Relaxed structures: Cmcm Ta3N5(110) on Pcca BiGaO3(001)

1 cell of Ta3N5(110) on 2 of BiGaO3(001), with [1-10] along [100]; the film is strained by +0.1% and −1.1% in the plane and +0.7% along its normal. The learned potential PET-MAD placed the film on the substrate, for up to three pairs of terminations. DFT then relaxed up to 6 Å on each side of the interface, with the rest of the substrate held and the rest of the film rigid, and the same atoms of each slab alone.

The strained slab of Cmcm Ta3N5(110) alone (70 N and 42 Ta atoms), relaxed in r2SCAN+rVV10:
112
Lattice="0 5.4134 0 -10.2863 0 0 0 0 38.4" pbc="T T F"
N -9.387 3.495 7.136
N -2.709 3.495 7.135
N -6.048 4.178 7.475
Ta -0.904 4.322 7.664
Ta -7.986 4.853 7.857
Ta -4.11 4.853 7.857
N -9.88 0.462 8.033
N -2.215 0.463 8.028
N -7.407 1.356 8.347
N -4.688 1.356 8.346
Ta -9.227 2.105 8.661
Ta -2.868 2.105 8.658
Ta -6.048 2.695 8.921
N -0.905 3.197 9.184
N -7.887 3.874 9.438
N -4.208 3.874 9.438
N -2.717 1.962 10.749
N -9.379 1.964 10.753
N -6.047 2.643 11.008
Ta -0.905 3.01 11.203
Ta -8.014 3.62 11.442
Ta -4.082 3.619 11.442
N -9.85 4.439 11.77
N -2.248 4.438 11.77
N -7.399 5.341 12.097
N -4.701 5.338 12.096
Ta -9.245 0.743 12.399
Ta -2.855 0.747 12.393
Ta -6.048 1.352 12.623
N -0.908 1.728 12.766
N -7.853 2.415 13.024
N -4.236 2.405 13.024
N -9.387 0.603 14.423
N -2.714 0.603 14.419
N -6.049 1.288 14.68
Ta -0.912 1.662 14.825
Ta -8.001 2.272 15.047
Ta -4.101 2.267 15.052
N -9.841 3.1 15.354
N -2.248 3.09 15.374
N -7.399 3.976 15.737
N -4.704 3.979 15.72
Ta -9.245 4.801 16.049
Ta -2.855 4.805 16.043
Ta -6.048 5.41 16.272
N -0.908 0.372 16.415
N -4.236 1.05 16.674
N -7.853 1.06 16.673
N -9.387 4.66 18.073
N -2.714 4.66 18.068
N -6.049 5.345 18.33
Ta -0.912 0.306 18.474
Ta -8.001 0.917 18.697
Ta -4.101 0.911 18.701
N -9.841 1.744 19.003
N -2.248 1.735 19.024
N -7.399 2.621 19.387
N -4.704 2.624 19.37
Ta -9.245 3.445 19.699
Ta -2.855 3.449 19.693
Ta -6.048 4.054 19.922
N -0.908 4.43 20.065
N -7.853 5.117 20.323
N -4.236 5.108 20.324
N -9.387 3.305 21.723
N -2.714 3.305 21.718
N -6.049 3.99 21.98
Ta -0.912 4.364 22.124
Ta -8.001 4.974 22.346
Ta -4.101 4.969 22.351
N -9.841 0.389 22.653
N -2.248 0.379 22.674
N -7.399 1.265 23.037
N -4.704 1.268 23.02
Ta -9.245 2.09 23.348
Ta -2.855 2.094 23.343
Ta -6.048 2.699 23.572
N -0.908 3.074 23.715
N -7.853 3.762 23.973
N -4.236 3.752 23.973
N -9.387 1.949 25.373
N -2.714 1.949 25.368
N -6.049 2.634 25.63
Ta -0.912 3.009 25.774
Ta -8.001 3.619 25.996
Ta -4.101 3.613 26.001
N -9.841 4.447 26.303
N -2.248 4.437 26.323
N -7.39 5.338 26.606
N -4.704 5.337 26.6
Ta -9.229 0.749 26.959
Ta -2.865 0.746 26.959
Ta -6.049 1.355 27.185
N -0.91 1.731 27.383
N -7.856 2.393 27.636
N -4.24 2.389 27.638
N -9.376 0.474 28.953
N -2.725 0.47 28.953
N -6.051 1.162 29.215
Ta -0.908 1.662 29.48
Ta -7.998 2.24 29.752
Ta -4.102 2.237 29.754
N -9.833 2.997 30.036
N -2.264 2.991 30.048
N -7.354 3.864 30.422
N -4.748 3.866 30.408
Ta -9.265 4.916 30.535
Ta -2.837 4.914 30.536
Ta -6.053 0.009 30.721
N -0.907 0.136 30.947
N -7.859 0.847 31.248
N -4.244 0.841 31.25
